Relaxed surfaces of GaNi3 (Pm-3m)

Miller indices refer to the conventional cell with roughly a = 3.5 Å. A slab's termination, or an adsorbate's site, needn't be the most stable one. Unless it was free, the lattice is the bulk crystal's, which may come from another functional.

A (111) slab with Cl added as an adsorbate (ClGa15Ni45, net moment 12.1 μB), relaxed in RPBE with the first 36 atoms held:
61
Lattice="7.6758 4.4316 0 0 8.8633 0 0 0 22.3364" pbc="T T F"
Ga 0 2.954 5.66
Ga 5.117 2.954 5.66
Ga 2.559 7.386 5.66
Ni 1.273 0.735 5.812
Ni 2.559 2.961 5.812
Ni 1.285 5.167 5.812
Ni 3.832 5.167 5.812
Ni 6.403 5.167 5.812
Ni 0 7.393 5.812
Ni 5.117 7.393 5.812
Ni 3.844 9.598 5.812
Ni 6.39 9.598 5.812
Ni 0 1.487 7.836
Ni 1.271 3.688 7.836
Ni 3.847 3.688 7.836
Ni 6.388 3.688 7.836
Ni 2.559 5.919 7.836
Ni 1.288 8.12 7.836
Ni 3.829 8.12 7.836
Ni 6.405 8.12 7.836
Ni 5.117 10.351 7.836
Ga 2.559 1.477 7.852
Ga 0 5.909 7.852
Ga 5.117 5.909 7.852
Ga 0 0 9.918
Ni 1.279 2.216 9.918
Ni 3.838 2.216 9.918
Ni 0 4.432 9.918
Ga 2.559 4.432 9.918
Ni 5.117 4.432 9.918
Ni 1.279 6.647 9.918
Ni 3.838 6.647 9.918
Ni 6.397 6.647 9.918
Ni 2.559 8.863 9.918
Ga 5.117 8.863 9.918
Ni 6.397 11.079 9.918
Ni 1.276 0.752 12.011
Ga 0 2.954 12.039
Ni 2.545 2.951 12.011
Ga 5.117 2.954 11.97
Ni 1.27 5.16 12.011
Ni 3.845 5.174 11.981
Ni 6.4 5.184 12.011
Ni 0 7.378 11.981
Ga 2.559 7.386 11.97
Ni 5.131 7.383 12.011
Ni 3.831 9.606 11.981
Ni 6.406 9.592 12.011
Ni 3.836 3.701 14.005
Ni 2.564 5.904 14.005
Ni 1.272 8.122 14.005
Ni 3.839 8.132 14.005
Ni 5.111 10.335 14.005
Ni 6.404 12.554 14.005
Ni 0 1.454 14.123
Ni 1.299 3.704 14.123
Ga 0 5.941 14.125
Ga 5.089 5.893 14.125
Ni 6.377 8.136 14.123
Ga 2.587 10.324 14.125
Cl 0 2.954 15.931
